Relaxed structures from a DFT study of an O vacancy holding one H in amorphous Ga-Zn oxide (Ga:Zn = 5:1)

They can include metastable forms and reference structures, such as a clean host or a free molecule. Learned potentials proposed many of the starting structures, and made any amorphous part.

A periodic cell (Ga60HO101Zn12, charge -1), relaxed in HSE06:
174
Lattice="12.803 0 0 0 12.803 0 0 0 12.803" pbc="T T T"
O 0.423 2.118 0.116
O 2.386 8.215 0.056
Ga 2.388 10.009 0.215
Ga 9.568 3.176 0.311
Ga 3.884 7.247 0.383
O 10.148 1.466 0.473
O 7.551 6.329 0.546
O 9.071 11.795 0.539
O 5.39 0.235 0.604
Ga 2.153 2.18 0.812
O 11.031 4.262 0.822
O 10.45 9.286 0.792
O 12.647 7.35 0.895
Ga 7.215 12.51 0.915
Ga 6.927 7.969 1.032
Ga 5.869 2.088 1.212
O 5.536 4.259 1.168
O 11.961 12.258 1.208
O 2.308 0.351 1.372
O 1.065 10.506 1.429
O 3.844 10.531 1.381
Ga 8.701 10.132 1.545
O 8.373 3.623 1.647
Zn 1.118 5.982 1.587
O 5.162 8.055 1.574
Ga 4.007 12.364 1.592
Ga 7.138 5.003 1.716
Ga 10.226 12.708 1.767
O 3.066 6.152 1.872
O 7.394 1.292 2.012
Ga 11.373 8.11 1.956
O 4.356 2.227 2.215
O 7.037 11.193 2.206
Ga 0.761 12.357 2.215
O 1.917 3.304 2.252
Zn 3.785 4.17 2.321
O 8.034 8.588 2.409
Ga 10.989 5.008 2.532
O 10.259 6.745 2.67
O 9.832 11.048 2.743
Ga 4.422 9.28 2.784
Ga 8.754 2.329 3.023
O 12.721 5.368 2.984
Ga 1.177 9.593 3.066
O 0.106 1.046 3.233
O 10.025 0.932 3.285
O 7.397 5.877 3.262
O 2.723 8.647 3.322
O 4.636 12.572 3.311
O 12.426 8.679 3.409
O 10.219 3.744 3.56
Ga 3.356 6.679 3.676
Ga 8.776 7.444 3.656
Ga 1.197 2.472 3.754
O 1.171 11.336 3.798
Ga 6.239 11.618 3.842
Ga 4.367 1.475 3.902
O 4.377 5.044 3.957
O 4.896 7.663 4.164
O 5.202 10.118 4.261
Ga 9.68 10.57 4.451
Ga 11.408 0.715 4.611
O 2.808 2.126 4.635
Ga 6.252 6.448 4.561
O 9.906 8.736 4.605
O 8.247 2.675 4.771
Ga 0.38 5.215 4.762
O 1.939 6.242 4.818
O 5.473 2.533 4.91
O 6.595 0.084 5.121
O 0.426 3.435 5.099
Zn 11.614 7.95 5.126
O 7.732 7.409 5.173
O 7.971 10.711 5.184
Ga 9.869 3.456 5.349
O 10.908 11.667 5.29
Ga 1.365 12.152 5.437
Ga 4.764 4.143 5.537
O 0.078 0.58 5.777
Ga 6.993 1.834 5.84
O 12 6.174 5.784
Ga 4.647 8.988 5.759
O 10.889 2.029 5.851
O 2.996 12.757 5.867
O 5.9 5.487 6.086
Zn 7.822 8.998 6.154
Ga 2.153 7.147 6.437
Ga 3.033 1.916 6.529
O 3.977 7.374 6.504
H 11.593 9.158 6.481
O 9.717 4.777 6.554
Ga 7.383 11.892 6.574
O 3.489 10.153 6.674
Ga 11.726 10.757 6.691
O 0.754 10.905 6.69
O 3.591 3.721 6.85
Ga 12.506 2.146 6.9
O 6.042 8.656 7.037
O 8.092 0.706 7.069
Ga 1.821 9.429 7.09
Ga 4.001 12.019 7.204
O 6.689 3.073 7.266
O 5.732 11.417 7.362
O 4.495 1.151 7.451
Ga 11.345 5.329 7.452
Ga 5.527 6.727 7.491
O 1.545 1.792 7.577
Zn 8.104 4.455 7.703
O 12.297 3.776 7.839
O 7.986 10.458 7.839
O 1.82 6.071 7.885
O 7.225 6.148 8.229
O 10.862 11.084 8.282
O 12.015 6.951 8.396
Ga 5.495 2.318 8.462
Zn 3.19 4.714 8.501
Ga 6.185 10.002 8.501
O 12.171 1.11 8.609
O 9.541 8.28 8.58
O 2.891 12.006 8.746
Ga 8.409 1.323 8.774
O 9.097 2.992 8.809
Ga 1.294 0.406 8.859
Ga 9.438 10.109 8.913
O 4.46 6.277 8.951
Ga 0.919 7.219 8.96
O 1.424 9.056 8.953
O 10.221 5.385 9.128
Ga 7.984 7.436 9.208
O 6.703 1.342 9.503
Zn 0.365 3.037 9.497
Ga 11.348 12.508 9.489
O 6.658 8.587 9.621
O 0.342 11.767 9.566
O 9.465 0.182 9.745
O 4.452 3.22 9.675
Ga 10.647 7.1 9.669
O 2.002 4.097 10.003
Ga 10.126 3.806 10.06
O 5.38 10.729 10.095
O 1.567 1.49 10.312
Ga 1.181 10.344 10.261
Ga 3.887 11.759 10.296
Ga 3.157 2.275 10.591
Ga 5.062 6.482 10.624
O 9.207 10.318 10.707
O 4.296 0.647 10.832
O 1.124 6.848 10.753
O 8.809 7.061 10.803
O 11.734 3.365 10.87
O 6.167 5.102 11.086
Ga 6.082 0.963 11.194
O 11.267 7.851 11.181
Ga 2.016 5.314 11.325
Zn 6.228 9.44 11.346
O 2.655 10.849 11.351
Ga 9.166 12.072 11.393
O 11.159 12.19 11.414
O 9.044 3.929 11.562
Zn 7.968 5.532 11.612
O 5.14 7.848 11.821
Zn 9.493 8.665 11.84
O 0.333 9.705 11.768
O 7.394 12.648 11.822
O 3.746 5.673 11.912
Ga 0.146 7.863 11.979
Ga 5.045 4.024 12.097
O 6.158 2.495 12.225
O 3.357 2.922 12.36
Zn 11.891 0.85 12.471
Ga 12.435 3.735 12.547
O 0.966 4.928 12.74
O 7.618 9.317 12.761
Zn 11.785 10.678 12.788

A periodic cell (Ga60HO101Zn12, charge +1), relaxed in r2SCAN:
174
Lattice="12.803 0 0 0 12.803 0 0 0 12.803" pbc="T T T"
O 0.376 2.053 0.06
Zn 11.762 10.605 0.099
Ga 9.515 3.135 0.231
Ga 2.418 9.979 0.274
O 10.043 1.41 0.404
Ga 3.86 7.188 0.397
O 5.359 0.207 0.543
O 7.588 6.317 0.569
O 9.026 11.694 0.595
Ga 2.103 2.155 0.746
O 11.015 4.2 0.744
O 10.397 9.232 0.793
O 12.611 7.251 0.894
Ga 6.79 7.951 0.877
Ga 7.165 12.404 0.916
O 5.404 4.313 0.959
Ga 5.842 2.04 1.145
O 11.915 12.221 1.265
O 2.322 0.366 1.383
O 1.06 10.536 1.4
O 3.883 10.528 1.368
O 8.257 3.583 1.532
Zn 1.06 5.85 1.53
Ga 6.993 4.95 1.604
Ga 8.678 10.045 1.636
Ga 4.014 12.362 1.604
O 5.108 7.946 1.72
O 2.991 6.1 1.804
Ga 10.16 12.574 1.807
O 7.343 1.208 1.977
Ga 11.367 8.091 1.971
O 1.913 3.321 2.173
Zn 3.793 4.176 2.2
O 7.009 11.108 2.234
Ga 0.778 12.351 2.189
O 4.438 2.269 2.27
Ga 10.934 4.951 2.442
O 7.944 8.481 2.351
O 10.209 6.694 2.656
Ga 4.361 9.322 2.763
Ga 8.657 2.274 2.904
O 9.848 10.901 2.872
O 12.656 5.256 2.965
Ga 1.097 9.594 3.046
O 0.087 1.103 3.129
O 2.659 8.601 3.139
O 9.959 0.911 3.214
O 7.177 5.743 3.245
O 12.302 8.833 3.336
O 4.713 12.55 3.294
O 10.085 3.712 3.448
Ga 8.552 7.096 3.375
Ga 3.232 6.699 3.595
Ga 1.235 2.483 3.669
O 1.312 11.366 3.765
Ga 4.402 1.429 3.917
O 4.273 5.06 3.892
Ga 6.33 11.557 3.932
O 5.127 10.111 4.274
Ga 11.436 0.76 4.418
O 4.64 7.604 4.493
O 2.761 1.982 4.613
Ga 6.153 6.54 4.59
O 8.14 2.584 4.68
Ga 0.263 5.208 4.749
O 1.783 6.309 4.73
Ga 9.819 10.608 4.661
O 7.759 7.423 5.01
O 5.352 2.528 5.052
O 0.505 3.418 5.092
O 7.935 10.809 5.088
Ga 9.759 3.337 5.219
O 6.422 0.065 5.289
O 10.913 11.928 5.343
Ga 1.606 12.174 5.38
Ga 4.657 4.206 5.476
O 0.171 0.523 5.639
O 10.057 9.057 5.623
O 10.984 2.064 5.679
Ga 4.516 9.097 5.76
Ga 6.947 1.817 5.874
H 0.216 8.494 5.876
O 3.244 12.709 5.947
O 11.969 6.02 5.995
O 5.721 5.586 6.117
Ga 1.488 7.537 6.058
O 2.657 8.948 6.073
Zn 8.088 8.945 6.112
Zn 11.444 8.013 6.388
Ga 3.062 2.003 6.522
O 9.597 4.632 6.457
Ga 12.663 2.21 6.612
Ga 7.491 11.907 6.624
O 3.44 3.856 6.784
O 0.911 11.126 6.804
O 5.899 8.459 6.912
Ga 11.955 11.94 6.895
O 8.235 0.766 7.028
O 6.673 3.108 7.286
Ga 11.202 4.978 7.332
O 4.205 10.323 7.316
Ga 4.344 12.312 7.379
O 1.527 1.763 7.48
O 1.843 6.639 7.624
Ga 5.778 6.698 7.604
Ga 2.342 10.162 7.552
O 4.406 1.38 7.696
Zn 8.105 4.365 7.711
O 7.965 10.27 7.68
O 12.283 3.583 7.804
O 6.062 11.827 7.831
O 12.112 0.59 8.149
Zn 3.003 5.111 8.199
O 7.403 6.093 8.227
O 12.063 7.691 8.303
O 10.958 11.013 8.266
Ga 5.959 9.978 8.389
O 9.524 8.232 8.495
Ga 5.578 2.471 8.619
O 2.86 11.973 8.728
Ga 1.277 0.388 8.781
Ga 8.508 1.344 8.764
O 9.214 3.034 8.768
Ga 9.456 10.084 8.761
O 4.463 6.4 8.858
Ga 0.968 7.553 8.926
O 10.572 5.447 9.043
O 1.692 9.292 9.059
Ga 8 7.472 9.237
Zn 0.511 3.207 9.416
O 6.824 1.454 9.548
O 6.513 8.481 9.505
Ga 10.756 7.226 9.563
Ga 11.325 12.353 9.596
O 2.011 4.39 9.699
O 9.508 0.19 9.78
O 0.373 11.904 9.82
O 4.562 3.252 9.963
Ga 10.213 3.875 10.032
O 1.564 1.63 10.129
O 5.264 10.576 10.112
Ga 3.861 11.675 10.339
Ga 1.147 10.421 10.439
Ga 3.228 2.127 10.594
Ga 5.083 6.564 10.595
O 1.081 6.939 10.65
O 9.148 10.26 10.579
O 4.354 0.581 10.727
O 11.815 3.335 10.753
O 8.83 7.055 10.783
O 6.221 5.169 10.952
Ga 6.143 0.903 11.173
Ga 2.013 5.401 11.186
O 11.237 7.801 11.193
Zn 6.303 9.456 11.275
Ga 9.132 11.97 11.394
O 9.089 3.98 11.484
O 2.616 10.954 11.482
O 11.093 12.066 11.496
Zn 7.981 5.558 11.615
Ga 5.082 3.961 11.826
O 3.738 5.73 11.782
Zn 9.488 8.652 11.832
O 0.264 9.659 11.815
O 7.357 12.492 11.801
Ga 0.106 7.816 11.99
O 5.297 7.803 11.965
O 6.21 2.454 12.185
O 3.312 2.838 12.315
Zn 11.796 0.793 12.525
Ga 12.434 3.692 12.461
O 0.969 4.906 12.593
O 7.604 9.312 12.715
O 2.415 8.207 12.769

A periodic cell (Ga60HO101Zn12, charge +1), relaxed in HSE06:
174
Lattice="12.803 0 0 0 12.803 0 0 0 12.803" pbc="T T T"
O 0.381 2.062 0.056
Zn 11.748 10.618 0.085
Ga 9.518 3.148 0.242
Ga 2.43 9.986 0.277
O 10.042 1.426 0.414
Ga 3.858 7.197 0.395
O 5.369 0.204 0.559
O 7.559 6.315 0.573
O 9.033 11.7 0.599
Ga 2.1 2.149 0.752
O 11.021 4.2 0.755
O 10.392 9.236 0.789
O 12.593 7.254 0.875
Ga 6.795 7.958 0.884
Ga 7.176 12.414 0.922
O 5.417 4.28 0.969
Ga 5.845 2.037 1.151
O 11.92 12.225 1.268
O 2.328 0.364 1.387
O 1.072 10.543 1.397
O 3.883 10.539 1.377
O 8.264 3.59 1.545
Zn 1.058 5.874 1.523
Ga 6.991 4.946 1.614
Ga 8.683 10.053 1.635
Ga 4.021 12.368 1.616
O 5.108 7.965 1.702
O 2.995 6.108 1.808
Ga 10.167 12.57 1.813
O 7.353 1.218 1.971
Ga 11.361 8.092 1.961
O 1.925 3.301 2.183
Zn 3.796 4.168 2.21
O 7.026 11.121 2.239
Ga 0.785 12.346 2.189
O 4.449 2.257 2.281
O 7.955 8.485 2.342
Ga 10.938 4.956 2.448
O 10.205 6.697 2.653
Ga 4.356 9.322 2.762
Ga 8.666 2.272 2.906
O 9.852 10.905 2.872
O 12.657 5.266 2.966
Ga 1.102 9.596 3.036
O 0.104 1.093 3.143
O 2.66 8.606 3.144
O 9.977 0.918 3.209
O 7.168 5.759 3.244
O 12.31 8.831 3.31
O 4.718 12.552 3.304
Ga 8.548 7.099 3.367
O 10.087 3.723 3.453
Ga 3.238 6.695 3.596
Ga 1.253 2.468 3.679
O 1.305 11.361 3.764
Ga 4.418 1.429 3.928
O 4.262 5.055 3.901
Ga 6.332 11.555 3.931
O 5.129 10.108 4.27
Ga 11.446 0.76 4.421
O 4.646 7.605 4.48
O 2.779 1.978 4.626
Ga 6.161 6.553 4.602
O 8.155 2.576 4.682
Ga 0.272 5.203 4.745
O 1.788 6.306 4.731
Ga 9.828 10.618 4.66
O 7.766 7.43 5.003
O 5.367 2.534 5.053
O 0.52 3.415 5.087
O 7.947 10.816 5.087
Ga 9.767 3.333 5.217
O 6.447 0.073 5.271
O 10.919 11.933 5.346
Ga 1.599 12.164 5.379
Ga 4.662 4.205 5.479
O 0.173 0.518 5.645
O 10.07 9.064 5.609
O 11.001 2.071 5.67
Ga 4.509 9.099 5.754
Ga 6.957 1.819 5.875
H 0.226 8.489 5.858
O 3.233 12.693 5.945
O 11.972 6 5.992
O 5.715 5.596 6.117
Ga 1.496 7.528 6.057
O 2.656 8.939 6.072
Zn 8.107 8.959 6.1
Zn 11.45 7.997 6.366
Ga 3.063 2.004 6.529
O 9.603 4.61 6.468
Ga 12.675 2.211 6.607
Ga 7.494 11.911 6.616
O 3.451 3.852 6.787
O 0.904 11.115 6.797
O 5.88 8.458 6.907
Ga 11.957 11.94 6.899
O 8.227 0.766 7.038
O 6.674 3.096 7.296
Ga 11.206 4.966 7.333
O 4.184 10.316 7.32
Ga 4.325 12.299 7.374
O 1.528 1.753 7.474
Ga 2.33 10.151 7.545
O 1.843 6.651 7.63
Ga 5.774 6.705 7.608
O 4.407 1.367 7.685
Zn 8.102 4.364 7.717
O 7.973 10.282 7.672
O 12.287 3.575 7.802
O 6.047 11.806 7.789
O 12.12 0.579 8.153
Zn 2.996 5.112 8.197
O 7.397 6.099 8.227
O 12.061 7.681 8.293
O 10.955 11.019 8.268
Ga 5.952 9.979 8.377
O 9.519 8.241 8.501
Ga 5.573 2.45 8.618
O 2.855 11.978 8.731
Ga 1.275 0.389 8.786
Ga 8.503 1.347 8.77
O 9.198 3.038 8.799
Ga 9.451 10.092 8.76
O 4.468 6.394 8.862
Ga 0.959 7.557 8.927
O 10.576 5.444 9.041
O 1.672 9.297 9.053
Ga 7.995 7.479 9.23
Zn 0.513 3.215 9.424
O 6.815 1.434 9.546
Ga 10.751 7.227 9.544
O 6.524 8.502 9.479
Ga 11.324 12.351 9.595
O 1.993 4.422 9.7
O 9.512 0.196 9.778
O 0.373 11.907 9.827
O 4.558 3.223 9.967
Ga 10.21 3.885 10.045
O 1.576 1.638 10.118
O 5.266 10.584 10.098
Ga 3.856 11.663 10.332
Ga 1.141 10.422 10.441
Ga 3.237 2.098 10.611
Ga 5.054 6.529 10.605
O 9.156 10.274 10.574
O 4.356 0.559 10.743
O 1.068 6.957 10.654
O 11.813 3.354 10.761
O 8.806 7.056 10.778
O 6.199 5.149 10.968
Ga 6.145 0.892 11.176
Ga 1.998 5.418 11.189
O 11.214 7.803 11.173
Zn 6.279 9.429 11.261
Ga 9.133 11.977 11.39
O 9.098 3.999 11.501
O 2.617 10.938 11.474
O 11.088 12.082 11.494
Zn 7.963 5.562 11.617
Ga 5.077 3.933 11.835
O 3.718 5.728 11.793
Zn 9.468 8.658 11.821
O 0.245 9.661 11.805
O 7.369 12.503 11.813
O 5.28 7.789 11.943
Ga 0.07 7.826 11.976
O 6.204 2.437 12.187
O 3.317 2.821 12.321
Zn 11.787 0.805 12.543
Ga 12.435 3.698 12.467
O 0.965 4.911 12.595
O 7.591 9.309 12.709
O 2.422 8.22 12.783

A periodic cell (Ga60HO101Zn12, charge +1), relaxed in r2SCAN:
174
Lattice="12.803 0 0 0 12.803 0 0 0 12.803" pbc="T T T"
O 0.423 2.066 0.071
Zn 11.801 10.62 0.063
Ga 9.581 3.145 0.23
Ga 2.398 9.971 0.277
O 10.101 1.415 0.376
Ga 3.876 7.204 0.391
O 7.618 6.331 0.525
O 5.329 0.199 0.569
O 9.025 11.741 0.599
Ga 2.149 2.157 0.798
O 11.065 4.214 0.786
Ga 6.811 7.963 0.837
O 10.425 9.281 0.842
Ga 7.15 12.456 0.926
O 5.449 4.223 0.997
O 12.676 7.332 0.979
Ga 5.787 2.068 1.14
O 11.929 12.236 1.257
O 2.286 0.331 1.397
O 0.996 10.442 1.431
O 3.822 10.499 1.434
O 8.328 3.593 1.514
Ga 7.041 4.931 1.535
Zn 1.102 5.876 1.594
O 5.123 7.994 1.616
Ga 3.988 12.333 1.624
Ga 8.669 10.102 1.65
Ga 10.176 12.649 1.77
O 3.029 6.124 1.859
O 7.298 1.266 1.991
Ga 11.351 8.105 1.965
O 4.314 2.237 2.209
O 1.879 3.355 2.191
Zn 3.797 4.191 2.245
O 7.014 11.147 2.234
Ga 0.744 12.346 2.212
O 7.967 8.495 2.315
Ga 10.998 4.96 2.487
O 10.264 6.73 2.755
Ga 4.402 9.248 2.816
Ga 8.63 2.32 2.924
O 9.844 10.98 2.865
O 12.697 5.343 3.035
Ga 1.096 9.549 3.091
O 9.953 0.979 3.187
O 0.084 1.112 3.177
O 7.234 5.696 3.172
Ga 8.532 7.094 3.335
O 2.657 8.613 3.311
O 4.652 12.573 3.32
O 10.097 3.775 3.487
O 12.305 8.675 3.488
Ga 1.22 2.515 3.693
Ga 3.287 6.69 3.663
O 1.169 11.323 3.778
Ga 4.357 1.473 3.901
O 4.33 5.06 3.935
Ga 6.275 11.592 3.907
O 4.828 7.666 4.192
O 5.168 10.124 4.27
Ga 11.378 0.827 4.445
Ga 6.165 6.42 4.513
O 2.789 2.175 4.623
Ga 9.711 10.711 4.645
O 8.152 2.643 4.701
Ga 0.362 5.255 4.81
O 1.892 6.289 4.867
O 5.396 2.551 4.965
O 7.763 7.339 4.971
O 0.461 3.45 5.113
Zn 11.392 7.864 5.105
O 7.879 10.772 5.14
O 6.501 0.12 5.184
Ga 9.742 3.426 5.253
O 9.992 9.063 5.419
O 10.767 12.022 5.382
Ga 1.446 12.136 5.389
Ga 4.69 4.175 5.533
O 0.079 0.554 5.684
O 10.936 2.126 5.718
Ga 4.653 9.041 5.769
O 3.027 0.036 5.866
Ga 6.937 1.841 5.855
O 11.944 6.167 5.891
Zn 8.002 8.921 6.006
O 5.839 5.519 6.081
Ga 2.084 7.299 6.433
Ga 3.03 1.969 6.539
O 9.568 4.731 6.487
Ga 12.625 2.27 6.634
O 3.917 7.481 6.579
O 3.444 10.242 6.608
Ga 7.37 11.926 6.598
O 0.666 11.039 6.707
O 3.519 3.796 6.877
O 6.138 8.657 6.939
Ga 11.824 11.991 6.914
O 8.122 0.752 7.07
Ga 1.772 9.588 7.103
Ga 3.997 12.065 7.219
O 6.624 3.083 7.287
Ga 11.188 5.124 7.303
O 5.704 11.437 7.365
O 1.477 1.822 7.526
Ga 5.513 6.788 7.473
O 4.41 1.218 7.589
Zn 7.973 4.444 7.674
O 12.249 3.692 7.786
O 1.668 6.198 7.876
O 7.973 10.551 7.868
O 12.067 0.604 8.187
O 7.218 6.159 8.177
H 11.909 8.627 8.238
O 10.982 10.973 8.317
Zn 3.136 4.911 8.423
O 9.518 8.286 8.535
Ga 6.203 10.001 8.45
Ga 5.509 2.333 8.556
O 12.083 7.731 8.559
O 2.84 11.997 8.738
Ga 1.273 0.378 8.8
Ga 8.475 1.355 8.783
O 9.132 3.073 8.766
Ga 9.448 10.128 8.845
O 4.45 6.342 8.959
Ga 1.073 7.439 9.046
O 1.646 9.214 9.008
O 10.603 5.486 9.053
Ga 7.952 7.465 9.149
Zn 0.493 3.206 9.391
O 6.759 1.326 9.508
O 6.576 8.55 9.583
Ga 11.34 12.351 9.63
Ga 10.604 7.2 9.739
O 9.516 0.223 9.804
O 0.38 11.87 9.812
O 4.564 3.22 9.902
O 2.087 4.191 9.921
Ga 10.228 3.865 9.984
O 5.372 10.729 10.057
O 1.498 1.595 10.163
Ga 3.867 11.724 10.289
Ga 1.218 10.392 10.368
Ga 3.14 2.216 10.582
Ga 5.131 6.533 10.625
O 8.827 7.045 10.711
O 9.206 10.296 10.663
O 4.28 0.626 10.773
O 11.826 3.359 10.756
O 1.074 6.844 10.758
O 6.243 5.128 11.006
Ga 6.084 0.878 11.169
Ga 2.053 5.341 11.309
O 11.203 7.752 11.347
Zn 6.268 9.52 11.295
O 2.682 10.879 11.446
Ga 9.134 12.026 11.426
O 9.158 3.994 11.484
O 11.117 12.089 11.515
Zn 8.019 5.535 11.583
Ga 5.084 3.916 11.824
O 0.293 9.658 11.766
O 7.343 12.518 11.821
O 3.78 5.712 11.856
O 5.308 7.829 11.923
Zn 9.458 8.691 11.874
Ga 0.131 7.827 12.041
O 6.208 2.426 12.17
O 3.32 2.872 12.328
Zn 11.871 0.803 12.5
Ga 12.462 3.693 12.474
O 0.968 4.919 12.694
O 7.625 9.338 12.703
O 2.402 8.19 12.795

A periodic cell (Ga60HO101Zn12, charge +1), relaxed in HSE06:
174
Lattice="12.803 0 0 0 12.803 0 0 0 12.803" pbc="T T T"
O 2.41 8.201 0.004
O 0.42 2.071 0.064
Zn 11.788 10.63 0.058
Ga 9.579 3.151 0.235
Ga 2.407 9.974 0.287
O 10.093 1.424 0.386
Ga 3.875 7.207 0.388
O 7.598 6.324 0.522
O 5.337 0.188 0.59
O 9.028 11.739 0.605
Ga 2.138 2.149 0.794
O 11.067 4.207 0.789
Ga 6.813 7.962 0.84
O 10.424 9.282 0.849
Ga 7.157 12.453 0.932
O 5.449 4.211 0.991
O 12.662 7.333 0.961
Ga 5.792 2.05 1.145
O 11.931 12.239 1.264
O 2.29 0.332 1.405
O 1.008 10.45 1.436
O 3.822 10.505 1.445
O 8.324 3.589 1.517
Ga 7.035 4.922 1.532
Zn 1.1 5.893 1.581
O 5.123 8.009 1.601
Ga 3.991 12.335 1.64
Ga 8.675 10.104 1.656
Ga 10.177 12.643 1.778
O 3.029 6.131 1.862
O 7.31 1.263 1.985
Ga 11.35 8.104 1.961
O 4.341 2.233 2.225
O 1.894 3.333 2.193
Zn 3.801 4.184 2.245
O 7.027 11.152 2.245
Ga 0.749 12.342 2.215
O 7.977 8.491 2.302
Ga 11.003 4.959 2.485
O 10.261 6.725 2.737
Ga 4.397 9.242 2.816
Ga 8.636 2.313 2.921
O 9.84 10.984 2.872
O 12.7 5.344 3.031
Ga 1.1 9.554 3.091
O 9.97 0.985 3.183
O 0.099 1.104 3.19
O 7.22 5.702 3.159
Ga 8.529 7.082 3.312
O 2.657 8.618 3.315
O 4.653 12.572 3.335
O 10.089 3.786 3.483
O 12.313 8.671 3.475
Ga 1.237 2.505 3.697
Ga 3.289 6.685 3.662
O 1.165 11.323 3.782
Ga 4.37 1.474 3.911
O 4.31 5.049 3.94
Ga 6.273 11.589 3.911
O 4.827 7.658 4.179
O 5.173 10.114 4.267
Ga 11.386 0.828 4.447
Ga 6.168 6.427 4.512
O 2.799 2.159 4.632
O 8.162 2.63 4.698
Ga 9.717 10.719 4.653
Ga 0.368 5.261 4.803
O 1.89 6.303 4.867
O 7.771 7.333 4.949
O 5.402 2.549 4.977
O 0.481 3.458 5.102
Zn 11.408 7.877 5.107
O 6.516 0.117 5.18
Ga 9.745 3.423 5.243
O 7.89 10.776 5.153
O 10 9.07 5.413
O 10.774 12.028 5.385
Ga 1.44 12.138 5.391
Ga 4.691 4.173 5.532
O 0.079 0.556 5.69
O 10.957 2.141 5.702
Ga 4.655 9.053 5.775
O 3.017 0.03 5.88
Ga 6.945 1.84 5.856
O 11.943 6.161 5.884
Zn 8.002 8.917 5.977
O 5.83 5.527 6.071
Ga 2.093 7.31 6.429
Ga 3.032 1.966 6.547
O 9.575 4.712 6.488
Ga 12.642 2.284 6.617
O 3.925 7.493 6.572
O 3.444 10.245 6.615
Ga 7.367 11.928 6.603
O 0.658 11.037 6.7
O 3.526 3.79 6.876
O 6.144 8.662 6.931
Ga 11.826 11.995 6.92
O 8.115 0.753 7.077
Ga 1.771 9.601 7.113
Ga 3.992 12.065 7.226
O 6.628 3.075 7.292
Ga 11.191 5.116 7.296
O 5.699 11.437 7.359
O 1.475 1.817 7.521
Ga 5.516 6.794 7.468
O 4.408 1.215 7.593
Zn 7.974 4.442 7.675
O 12.26 3.695 7.774
O 1.671 6.225 7.875
O 7.968 10.577 7.888
O 12.074 0.593 8.197
O 7.219 6.165 8.163
H 11.902 8.634 8.246
O 10.976 10.98 8.319
Zn 3.122 4.921 8.41
Ga 6.208 10.011 8.448
O 9.51 8.296 8.538
Ga 5.51 2.326 8.556
O 12.076 7.742 8.562
O 2.838 12.006 8.745
Ga 1.266 0.38 8.804
Ga 8.476 1.357 8.787
O 9.131 3.074 8.785
Ga 9.443 10.136 8.847
O 10.612 5.485 9.046
O 4.46 6.336 8.95
Ga 1.063 7.452 9.045
O 1.629 9.225 9.012
Ga 7.946 7.47 9.137
Zn 0.5 3.215 9.392
O 6.761 1.327 9.511
O 6.581 8.559 9.565
Ga 11.338 12.347 9.633
Ga 10.59 7.199 9.727
O 9.517 0.226 9.806
O 0.38 11.874 9.823
O 4.563 3.19 9.915
O 2.079 4.22 9.912
Ga 10.228 3.874 9.99
O 5.36 10.717 10.05
O 1.515 1.604 10.152
Ga 3.861 11.708 10.29
Ga 1.208 10.394 10.379
Ga 3.16 2.176 10.596
Ga 5.104 6.505 10.629
O 8.817 7.034 10.691
O 9.215 10.304 10.662
O 4.293 0.598 10.789
O 11.827 3.373 10.755
O 1.067 6.864 10.759
O 6.224 5.112 11.013
Ga 6.095 0.872 11.167
Ga 2.039 5.355 11.303
O 11.181 7.754 11.332
Zn 6.244 9.49 11.286
O 2.676 10.871 11.449
Ga 9.135 12.027 11.425
O 9.166 4.006 11.492
O 11.111 12.1 11.515
Zn 8.003 5.536 11.576
Ga 5.081 3.893 11.829
O 0.276 9.658 11.767
O 7.351 12.523 11.831
O 3.762 5.714 11.859
O 5.294 7.811 11.907
Zn 9.442 8.694 11.867
Ga 0.098 7.834 12.028
O 6.201 2.409 12.177
O 3.322 2.849 12.332
Zn 11.855 0.81 12.519
Ga 12.461 3.696 12.471
O 0.964 4.919 12.688
O 7.615 9.328 12.695
